Relaxed structures: I222 Ag2BaSnS4(010) on R-3m Ba2PCl(0001)

2 cells of Ag2BaSnS4(010) on 6 of Ba2PCl(0001), with [001] along [01-10]; the film is strained by +1.8% and −0.5% in the plane and −0.8% along its normal. The learned potential PET-MAD placed the film on the substrate, for up to three pairs of terminations. DFT then relaxed up to 6 Å on each side of the interface, with the rest of the substrate held and the rest of the film rigid, and the same atoms of each slab alone.

The interface (28 Ag, 50 Ba, 18 Cl, 18 P, 56 S and 14 Sn atoms), relaxed in r2SCAN+rVV10:
184
Lattice="-6.9668 4.0223 0 -6.9668 -12.0669 0 0 0 60.48" pbc="T T F"
Cl -6.899 -6.744 6.759
Cl -4.577 -2.722 6.759
Cl -2.254 1.3 6.759
Ba -9.177 -8.114 8.475
Ba -6.855 -4.092 8.475
Ba -4.532 -0.069 8.475
Ba -4.748 -7.987 8.626
Ba -2.426 -3.965 8.626
Ba -0.104 0.057 8.626
P -9.3 -5.362 10.189
P -6.978 -1.339 10.189
P -4.656 2.683 10.189
P -6.962 -9.391 10.305
P -4.64 -5.369 10.305
P -2.317 -1.347 10.305
Ba -11.569 -6.734 11.903
Ba -7.011 -6.681 11.933
Ba -9.247 -2.712 11.903
Ba -4.689 -2.659 11.933
Ba -6.925 1.31 11.903
Ba -2.367 1.364 11.933
Cl -9.289 -8.045 14.003
Cl -4.645 -8.045 14.003
Cl -6.967 -4.022 14.003
Cl -2.322 -4.022 14.003
Cl -4.645 0 14.003
Cl 0 0 14.003
Ba -6.967 -9.385 16.039
Ba -9.289 -5.363 16.039
Ba -4.645 -5.363 16.039
Ba -6.967 -1.341 16.039
Ba -2.322 -1.341 16.039
Ba -4.645 2.682 16.039
P -11.611 -6.704 17.724
P -6.967 -6.704 17.724
P -9.289 -2.681 17.724
P -4.645 -2.682 17.724
P -6.967 1.341 17.724
P -2.322 1.341 17.724
Ba -9.289 -8.045 19.409
Ba -4.645 -8.045 19.409
Ba -6.967 -4.022 19.409
Ba -2.322 -4.022 19.409
Ba -4.645 0 19.409
Ba 0 0 19.409
Cl -6.967 -9.385 21.445
Cl -9.289 -5.363 21.445
Cl -4.645 -5.363 21.445
Cl -6.967 -1.341 21.445
Cl -2.322 -1.341 21.445
Cl -4.645 2.682 21.445
Ba -11.652 -6.693 23.456
Ba -6.949 -6.659 23.451
Ba -9.26 -2.681 23.525
Ba -2.326 1.296 23.494
Ba -4.609 -2.686 23.578
Ba -6.935 1.347 23.56
P -9.3 -8.046 24.991
P -4.663 -8.049 25.133
P -6.982 -12.048 25.256
P -6.933 -3.982 25.252
P -9.236 -0.009 25.251
P -4.616 -0.036 25.292
Ba -7.05 -9.281 26.817
Ba -9.286 -5.422 26.817
Ba -11.537 -9.348 26.859
Ba -4.61 -5.434 26.928
Ba -6.954 -1.257 26.954
Ba -2.222 -1.378 27.052
Cl -9.717 -7.737 28.94
Cl -10.49 -3.658 29.022
Cl -6.684 1.517 28.966
S -6.81 -5.105 29.518
S -3.168 0.758 29.488
S -2.931 -4.166 29.557
S -6.265 -10.378 29.701
Sn -8.27 -10.784 30.939
Ag -7.823 -6.94 30.924
Sn -4.887 -4.647 30.902
Ag -4.247 -0.886 30.917
Ag -5.331 -8.483 31.04
Ag -1.787 -2.515 30.995
Ba -11.78 -8.858 31.052
Ba -8.507 -2.772 31.145
S -5.388 -2.641 32.159
S -8.738 -8.852 32.31
S -0.917 -0.647 32.346
S -4.51 -6.523 32.389
S -11.955 -6.306 33.169
S -8.159 -5.217 33.184
S -8.502 -0.265 33.188
S -4.659 0.808 33.195
Ag -10.458 -9.529 34.528
Ag -13.14 -8.024 34.532
Ba -6.599 -7.793 34.541
Sn -10.07 -5.77 34.544
Ba -3.113 -1.744 34.527
Sn -6.583 0.269 34.54
Ag -7.049 -3.49 34.571
Ag -9.704 -1.957 34.571
S -9.575 -7.677 35.916
S -10.563 -3.862 35.917
S -6.092 -1.643 35.916
S -7.079 2.171 35.917
S -6.429 -10.252 36.71
S -6.74 -5.31 36.706
S -2.946 -4.218 36.71
S -3.256 0.724 36.706
Sn -8.328 -10.798 38.083
Ba -11.812 -8.787 38.08
Ag -5.27 -8.533 38.087
Ag -7.907 -7.018 38.091
Sn -4.845 -4.764 38.083
Ba -8.329 -2.753 38.08
Ag -1.787 -2.5 38.087
Ag -4.424 -0.984 38.091
S -8.821 -8.89 39.462
S -4.35 -6.671 39.461
S -5.338 -2.856 39.462
S -0.866 -0.638 39.461
S -11.965 -6.315 40.251
S -8.171 -5.224 40.255
S -8.481 -0.282 40.251
S -4.687 0.81 40.255
Ag -10.495 -9.539 41.632
Ag -13.132 -8.023 41.636
Ba -6.587 -7.781 41.625
Sn -10.07 -5.77 41.628
Ag -7.012 -3.505 41.632
Ag -9.649 -1.99 41.636
Ba -3.104 -1.748 41.625
Sn -6.586 0.263 41.628
S -9.575 -7.677 43.006
S -10.563 -3.862 43.007
S -6.092 -1.643 43.006
S -7.079 2.171 43.007
S -6.429 -10.252 43.8
S -6.74 -5.31 43.796
S -2.946 -4.218 43.8
S -3.256 0.724 43.796
Sn -8.328 -10.798 45.173
Ba -11.812 -8.787 45.17
Ag -5.27 -8.533 45.177
Ag -7.907 -7.018 45.181
Sn -4.845 -4.764 45.173
Ba -8.329 -2.753 45.17
Ag -1.787 -2.5 45.177
Ag -4.424 -0.984 45.181
S -8.821 -8.89 46.552
S -4.35 -6.671 46.551
S -5.338 -2.856 46.552
S -0.866 -0.638 46.551
S -11.965 -6.315 47.341
S -8.171 -5.224 47.345
S -8.481 -0.282 47.341
S -4.687 0.81 47.345
Ag -10.503 -9.566 48.733
Ag -13.117 -7.999 48.738
Sn -10.069 -5.768 48.716
Ag -7.02 -3.533 48.733
Ag -9.634 -1.966 48.738
Sn -6.586 0.265 48.716
Ba -6.588 -7.779 48.754
Ba -3.104 -1.745 48.754
S -9.594 -7.699 50.069
S -10.546 -3.838 50.068
S -6.111 -1.666 50.069
S -7.063 2.195 50.068
S -6.401 -10.174 51.072
S -6.772 -5.38 51.072
S -2.917 -4.141 51.072
S -3.289 0.653 51.072
Ba -11.815 -8.787 52.184
Ba -8.331 -2.754 52.184
Ag -5.266 -8.37 52.293
Ag -7.915 -7.174 52.296
Ag -1.783 -2.336 52.293
Ag -4.431 -1.141 52.296
Sn -8.33 -10.793 52.454
Sn -4.846 -4.76 52.454
S -8.986 -8.858 53.697
S -4.184 -6.694 53.698
S -5.502 -2.824 53.697
S -0.701 -0.661 53.698

The strained slab of I222 Ag2BaSnS4(010) alone (28 Ag, 14 Ba, 56 S and 14 Sn atoms), relaxed in r2SCAN+rVV10:
112
Lattice="-6.9668 4.0223 0 -6.9668 -12.0669 0 0 0 38.4" pbc="T T F"
S -6.31 -10.397 7.137
S -6.843 -5.168 7.132
S -2.832 -4.364 7.136
S -3.353 0.869 7.131
Sn -8.319 -10.799 8.377
Sn -4.839 -4.763 8.377
Ag -5.397 -8.623 8.539
Ag -7.762 -6.936 8.533
Ag -1.919 -2.588 8.534
Ag -4.277 -0.899 8.531
Ba -11.802 -8.79 8.64
Ba -8.322 -2.754 8.639
S -8.749 -8.817 9.759
S -4.405 -6.739 9.763
S -5.268 -2.78 9.756
S -0.921 -0.71 9.761
S -11.968 -6.331 10.761
S -8.148 -5.203 10.765
S -8.486 -0.297 10.761
S -4.663 0.83 10.765
Ag -10.466 -9.511 12.1
Ag -13.132 -8.047 12.106
Ba -6.579 -7.778 12.069
Sn -10.059 -5.764 12.111
Ag -6.983 -3.477 12.098
Ag -9.652 -2.012 12.106
Ba -3.096 -1.744 12.068
Sn -6.577 0.269 12.111
S -9.566 -7.672 13.488
S -10.553 -3.857 13.488
S -6.082 -1.638 13.488
S -7.07 2.177 13.488
S -6.42 -10.247 14.282
S -6.73 -5.304 14.277
S -2.936 -4.213 14.282
S -3.247 0.729 14.277
Sn -8.319 -10.793 15.655
Ba -11.803 -8.782 15.651
Ag -5.261 -8.528 15.659
Ag -7.898 -7.013 15.663
Sn -4.835 -4.759 15.655
Ba -8.32 -2.748 15.651
Ag -1.778 -2.495 15.659
Ag -4.415 -0.979 15.663
S -8.812 -8.885 17.033
S -4.341 -6.666 17.033
S -5.328 -2.851 17.033
S -0.857 -0.633 17.033
S -11.956 -6.31 17.822
S -8.162 -5.219 17.827
S -8.472 -0.277 17.822
S -4.678 0.815 17.827
Ag -10.486 -9.534 19.204
Ag -13.123 -8.018 19.208
Ba -6.578 -7.776 19.197
Sn -10.06 -5.765 19.2
Ag -7.003 -3.5 19.204
Ag -9.64 -1.985 19.208
Ba -3.095 -1.743 19.197
Sn -6.577 0.269 19.2
S -9.566 -7.672 20.578
S -10.553 -3.857 20.578
S -6.082 -1.638 20.578
S -7.07 2.177 20.578
S -6.42 -10.247 21.372
S -6.73 -5.304 21.367
S -2.936 -4.213 21.372
S -3.247 0.729 21.367
Sn -8.319 -10.793 22.745
Ba -11.803 -8.782 22.741
Ag -5.261 -8.528 22.749
Sn -4.835 -4.759 22.745
Ba -8.32 -2.748 22.741
Ag -1.778 -2.495 22.749
Ag -7.898 -7.013 22.753
Ag -4.415 -0.979 22.753
S -8.812 -8.885 24.123
S -4.341 -6.666 24.123
S -5.328 -2.851 24.123
S -0.857 -0.633 24.123
S -11.956 -6.31 24.912
S -8.162 -5.219 24.917
S -8.472 -0.277 24.912
S -4.678 0.815 24.917
Ag -10.494 -9.561 26.305
Ag -13.108 -7.994 26.309
Ba -6.578 -7.774 26.326
Sn -10.06 -5.763 26.288
Ag -7.011 -3.528 26.305
Ag -9.624 -1.96 26.309
Ba -3.095 -1.74 26.326
Sn -6.576 0.27 26.288
S -9.585 -7.694 27.641
S -10.537 -3.833 27.64
S -6.102 -1.661 27.641
S -7.053 2.2 27.64
S -6.391 -10.169 28.643
S -6.763 -5.375 28.643
S -2.908 -4.135 28.643
S -3.28 0.658 28.643
Ba -11.805 -8.782 29.756
Ba -8.322 -2.749 29.756
Ag -5.257 -8.364 29.865
Ag -7.906 -7.169 29.868
Ag -1.774 -2.331 29.865
Ag -4.422 -1.136 29.868
Sn -8.32 -10.788 30.026
Sn -4.837 -4.755 30.026
S -8.976 -8.853 31.269
S -4.175 -6.689 31.269
S -5.493 -2.819 31.269
S -0.692 -0.656 31.269
